Relaxed crystal structures

ZnGeAs2 (F-43m), relaxed in r2SCAN+rVV10:
{"group": "F-43m", "cell": {"a": 11.293}, "sites": [["Zn", "16e", 0.1181, 0.1181, 0.1181], ["Ge", "16e", 0.632, 0.632, 0.632], ["As", "4a", 0, 0, 0], ["As", "4b", 0.5, 0.5, 0.5], ["As", "24g", 0.0071, 0.25, 0.25]]}

IrAs3 (Im-3), relaxed in r2SCAN+rVV10:
{"group": "Im-3", "cell": {"a": 8.491}, "sites": [["Ir", "8c", 0.25, 0.25, 0.25], ["As", "24g", 0, 0.3478, 0.1451]]}

AgGa6As9 (F-43m), relaxed in r2SCAN+rVV10:
{"group": "F-43m", "cell": {"a": 11.411}, "sites": [["Ag", "4a", 0, 0, 0], ["As", "4b", 0.5, 0.5, 0.5], ["Ga", "24g", 0.0098, 0.25, 0.25], ["As", "16e", 0.1245, 0.1245, 0.1245], ["As", "16e", 0.63, 0.63, 0.63]]}

HgGa6GeAs8 (F-43m), relaxed in r2SCAN+rVV10:
{"group": "F-43m", "cell": {"a": 11.429}, "sites": [["Hg", "4a", 0, 0, 0], ["Ge", "4b", 0.5, 0.5, 0.5], ["Ga", "24g", 0.0077, 0.25, 0.25], ["As", "16e", 0.1277, 0.1277, 0.1277], ["As", "16e", 0.6266, 0.6266, 0.6266]]}

CdGa6GeAs8 (F-43m), relaxed in r2SCAN+rVV10:
{"group": "F-43m", "cell": {"a": 11.427}, "sites": [["Cd", "4a", 0, 0, 0], ["Ge", "4b", 0.5, 0.5, 0.5], ["Ga", "24g", 0.0083, 0.25, 0.25], ["As", "16e", 0.1273, 0.1273, 0.1273], ["As", "16e", 0.6266, 0.6266, 0.6266]]}

CdGa6GeAs8 (F-43m), relaxed in LDA:
{"group": "F-43m", "cell": {"a": 11.33}, "sites": [["Cd", "4a", 0, 0, 0], ["Ge", "4b", 0.5, 0.5, 0.5], ["Ga", "24g", 0.0076, 0.25, 0.25], ["As", "16e", 0.127, 0.127, 0.127], ["As", "16e", 0.627, 0.627, 0.627]]}

HgGa6SiAs8 (F-43m), relaxed in r2SCAN+rVV10:
{"group": "F-43m", "cell": {"a": 11.392}, "sites": [["Hg", "4a", 0, 0, 0], ["Si", "4b", 0.5, 0.5, 0.5], ["Ga", "24g", 0.0079, 0.25, 0.25], ["As", "16e", 0.1277, 0.1277, 0.1277], ["As", "16e", 0.6239, 0.6239, 0.6239]]}

HgGa6SnAs8 (F-43m), relaxed in r2SCAN+rVV10:
{"group": "F-43m", "cell": {"a": 11.525}, "sites": [["Hg", "4a", 0, 0, 0], ["Sn", "4b", 0.5, 0.5, 0.5], ["Ga", "24g", 0.0078, 0.25, 0.25], ["As", "16e", 0.1276, 0.1276, 0.1276], ["As", "16e", 0.6315, 0.6315, 0.6315]]}

CdGa6GeAs8 (Imm2), relaxed in r2SCAN+rVV10:
{"group": "Imm2", "cell": {"a": 8.072, "b": 8.081, "c": 11.395}, "sites": [["Cd", "2a", 0, 0, 0], ["Ge", "2b", 0, 0.5, 0.5112], ["Ga", "2b", 0, 0.5, 0.0032], ["Ga", "2a", 0, 0, 0.5108], ["Ga", "8e", 0.2577, 0.2497, 0.256], ["As", "4c", 0.2523, 0, 0.1341], ["As", "4c", 0.2522, 0, 0.6318], ["As", "4d", 0, 0.2593, 0.8782], ["As", "4d", 0, 0.2489, 0.3803]]}
